Relaxed crystal structures

AgTaP2O6(P2O7) (P212121), relaxed in r2SCAN:
{"group": "P2_12_12_1", "cell": {"a": 7.098, "b": 8.304, "c": 17.458}, "sites": [["Ag", "4a", 0.2084, 0.2131, 0.4794], ["Ta", "4a", 0.2293, 0.777, 0.7144], ["P", "4a", 0.0651, 0.808, 0.4249], ["P", "4a", 0.0866, 0.3975, 0.9246], ["P", "4a", 0.0993, 0.4002, 0.6611], ["P", "4a", 0.0995, 0.8465, 0.1711], ["O", "4a", 0.0066, 0.2805, 0.9893], ["O", "4a", 0.0147, 0.8413, 0.6476], ["O", "4a", 0.0733, 0.5694, 0.9426], ["O", "4a", 0.0766, 0.3008, 0.2818], ["O", "4a", 0.0708, 0.8527, 0.0878], ["O", "4a", 0.0825, 0.8274, 0.8043], ["O", "4a", 0.1063, 0.2673, 0.1239], ["O", "4a", 0.1073, 0.4109, 0.5775], ["O", "4a", 0.1301, 0.5595, 0.7053], ["O", "4a", 0.1593, 0.9622, 0.4118], ["O", "4a", 0.1749, 0.0024, 0.2085], ["O", "4a", 0.1995, 0.6556, 0.4149], ["O", "4a", 0.2426, 0.7118, 0.1989]]}

Co2P2O7 (C2/m), relaxed in r2SCAN:
{"group": "C2/m", "cell": {"a": 6.515, "b": 8.313, "c": 4.481, "beta": 103.04}, "sites": [["Co", "4h", 0, 0.3107, 0.5], ["P", "4i", 0.2183, 0, 0.9067], ["O", "2a", 0, 0, 0], ["O", "4i", 0.3781, 0, 0.2133], ["O", "8j", 0.2271, 0.1524, 0.7207]]}
